Relaxed structures from a DFT study of the aqueous equilibrium [Cu(H2O)6]²⁺ + C3H5O3⁻ ⇌ [Cu(C3H5O3)(H2O)4]⁺ + 2 H2O; ligand, in any protonation state: L-lactate

They can include metastable forms and fragments. Learned potentials proposed many of the starting structures.

A dissolved species (3 C, 1 Cu, 13 H and 7 O atoms, charge +1, doublet), relaxed in B3LYP-D4 in a continuum of water:
24
pbc="F F F"
Cu 0.587 -0.319 0.686
O 0.169 0.355 -1.189
C -0.874 1.357 -1.21
C -2.186 0.793 -1.74
C -1.028 1.898 0.217
O -0.449 1.245 1.165
O -1.707 2.914 0.402
H -0.529 2.186 -1.847
H -2.033 0.385 -2.751
H -2.935 1.595 -1.801
H -2.567 -0.003 -1.082
O 0.888 -0.783 2.667
O 1.666 -1.927 0.114
O -1.267 -1.758 0.697
O 2.616 0.872 0.654
H 0.036 -0.306 -1.888
H 0.765 -0.011 3.244
H 1.781 -1.114 2.864
H 2.381 -1.711 -0.51
H 1.123 -2.599 -0.332
H -1.093 -2.633 1.078
H -1.6 -1.939 -0.196
H 2.872 1.109 -0.251
H 3.383 0.395 1.008

A dissolved species (3 C, 1 Cu, 11 H and 6 O atoms, charge +1, doublet), relaxed in B3LYP-D4 in a continuum of water:
21
pbc="F F F"
Cu 0.054 0.656 1.005
O 1.2 -0.534 -0.131
C 1.027 -0.301 -1.551
C 0.154 -1.371 -2.192
C 0.413 1.095 -1.708
O -0.075 1.646 -0.646
O 0.385 1.62 -2.823
H 2.026 -0.288 -2.011
H -0.858 -1.362 -1.76
H 0.605 -2.363 -2.034
H 0.085 -1.191 -3.274
O -0.539 2.261 2.076
O -1.914 -0.424 0.854
O 0.474 -0.303 2.718
H -0.972 2.939 1.529
H -1.863 -1.349 1.146
H 0.916 0.25 3.386
H 1.039 -1.088 2.612
H -1.163 2.065 2.796
H 1.226 -1.484 0.073
H -2.221 -0.473 -0.065

A dissolved species (3 C, 1 Cu, 15 H and 8 O atoms, charge +1, doublet), relaxed in B3LYP-D4 in a continuum of water:
27
pbc="F F F"
Cu -0.23 0.745 -1.25
O -0.626 -1.791 1.751
C 0.289 -0.915 2.432
C 1.626 -1.592 2.709
C 0.431 0.302 1.511
O 0.738 0.03 0.297
O 0.209 1.448 1.949
H -0.166 -0.568 3.372
H 1.473 -2.459 3.369
H 2.088 -1.934 1.771
H 2.312 -0.892 3.21
O -2.139 -0.364 -0.253
O 1.576 1.735 -2.352
O -1.404 1.316 -2.803
O 0.263 -0.992 -2.225
O -0.589 2.512 -0.333
H -0.94 -2.46 2.379
H -1.759 -0.975 0.414
H -2.615 -0.935 -0.874
H 1.948 2.478 -1.851
H 2.318 1.121 -2.466
H -0.89 1.499 -3.608
H -2.059 0.645 -3.06
H 0.429 -1.702 -1.581
H -0.437 -1.329 -2.81
H -0.314 2.343 0.613
H -1.534 2.734 -0.31

A dissolved species (3 C, 1 Cu, 9 H and 5 O atoms, charge +1, doublet), relaxed in B3LYP-D4 in a continuum of water:
18
pbc="F F F"
Cu 0.393 1.175 0.35
O 0.772 -0.753 0.424
C 0.327 -1.479 -0.752
C -0.96 -2.244 -0.48
C 0.145 -0.443 -1.865
O 0.121 0.802 -1.505
O 0.002 -0.815 -3.029
H 1.137 -2.164 -1.043
H -1.245 -2.813 -1.377
H -1.777 -1.554 -0.217
H -0.803 -2.954 0.346
O 0.74 1.452 2.275
O 0.189 3.123 0.059
H -0.225 3.631 0.778
H 0.332 2.231 2.691
H -0.293 3.355 -0.755
H 0.542 0.696 2.855
H 0.602 -1.247 1.245

A dissolved species with 12 outer waters (3 C, 1 Cu, 37 H and 19 O atoms, charge +1, doublet), relaxed in B3LYP-D4 in a continuum of water:
60
pbc="F F F"
Cu -0.691 0.227 -0.113
O -1.699 1.155 -1.621
C -2.457 2.297 -1.199
C -3.956 2.012 -1.157
C -1.943 2.698 0.186
O -1.209 1.851 0.804
O -2.265 3.796 0.674
H -2.251 3.133 -1.888
H -4.316 1.741 -2.16
H -4.497 2.91 -0.827
H -4.174 1.185 -0.464
O 0.391 -0.261 1.549
O -0.198 -1.412 -1.143
O -2.627 -0.978 0.626
O 1.347 1.355 -1.059
H -2.13 0.673 -2.389
H 0.459 0.545 2.135
H 1.337 -0.518 1.422
H 0.639 -1.27 -1.67
H 0.004 -2.196 -0.558
H -2.275 -1.593 1.301
H -2.848 -1.54 -0.143
H 1.052 1.981 -1.737
H 1.775 0.611 -1.549
O 2.216 -0.978 -2.148
H 2.638 -1.581 -1.483
H 2.554 -1.227 -3.041
O 0.987 1.896 3.055
H 1.656 2.186 2.393
H 0.318 2.621 3.108
O 3.099 -1.575 -4.684
H 4.063 -1.666 -4.747
H 2.753 -2.415 -5.026
O -2.7 -2.304 -1.916
H -1.736 -2.15 -1.794
H -2.798 -3.245 -2.125
O 3.024 -2.576 -0.088
H 2.158 -2.99 0.114
H 3.123 -1.879 0.6
O -1.006 -2.423 2.443
H -1.03 -2.634 3.388
H -0.455 -1.61 2.349
O -0.954 3.871 3.156
H -1.42 3.902 2.285
H -0.648 4.777 3.315
O 2.472 -0.034 4.4
H 1.892 -0.708 4.786
H 1.865 0.678 4.096
O 0.388 -3.524 0.39
H 0.052 -4.373 0.065
H -0.112 -3.325 1.219
O -2.831 -0.173 -3.597
H -2.883 -1.047 -3.139
H -2.22 -0.308 -4.338
O 3.136 -0.512 1.733
H 3.01 -0.474 2.71
H 3.223 0.43 1.461
O 2.85 2.156 1.031
H 2.341 1.976 0.198
H 3.506 2.833 0.812
